Monoclinic Cs2Ag2ZrSe4 from first principles

Cs2Ag2ZrSe4 was built from Cs2Li2ZrSe4 (C222; itself a constructed crystal) by replacing Li by Ag, then rearranging the Ag and Zr atoms into a pattern of space group C2.

The geometry is from r2SCAN (VASP, 450 eV cutoff) under symmetry constraints. Values from PBEsol (VASP) follow a separate relaxation.

Computing times, on virtual CPUs of a shared Intel Xeon server
Method | k-points | One run
r2SCAN (VASP) | 3×3×3 | not given
r2SCAN (GPAW) | 3×3×3 | 29 min on 8 CPUs
PBEsol (VASP) | 3×3×3 | not given
revTPSS (VASP) | 3×3×3 | not given
HLE17 (VASP) | 3×3×3 | not given
LC-ωPBE (VASP) | 2×2×2 | not given
One run is the wall time to compute the 18-atom cell from scratch, at fixed geometry with those k-points, plus any analysis of its bands, orbitals and charges, which differs between methods.

The crystal is monoclinic, C2 (No. 5), with a = 12.347 Å, b = 12.797 Å, c = 8.021 Å, β = 112.1°. Its sites are Ag 4c (0.2608, 0.7645, 0.038), 2a (0, 0.4870, 0), 2a (0, 0.2583, 0); Zr 2a (0, 0.0103, 0), 2a (0, 0.7336, 0); Se 4c (0.0670, 0.3776, 0.772), 4c (0.4385, 0.3704, 0.190), 4c (0.1697, 0.6286, 0.201), 4c (0.1684, 0.1158, 0.198); Cs 2b (0, 0.6040, 1/2), 2b (0, 0.1474, 1/2), 4c (0.2384, 0.3729, 0.470).

At 0 K, the machine-learned potential PET-MAD-S 1.6+D3(BJ) finds no imaginary vibration at the zone centre. In r2SCAN another ordering, of space group C222, lies 123 meV/atom lower.

Method | Band gap (eV) | Formation energy (eV/atom) | Volume per atom (Å³)
r2SCAN | 0.37 | −1.059 | 32.62
PBEsol | 0.16 | −0.871 | 30.64

In r2SCAN the gap is direct in this ordered cell; the valence edge is mainly Se p and Ag d; the conduction edge is mainly Zr d. LC-ωPBE typically makes a semiconductor's gap 4.5 eV too wide. The hybrid LC-ωPBE in the program VASP disagrees on the band gap, giving 5.45 eV. The hybrid HSE06 in the program VASP has no result, as it relaxes the crystal to another structure.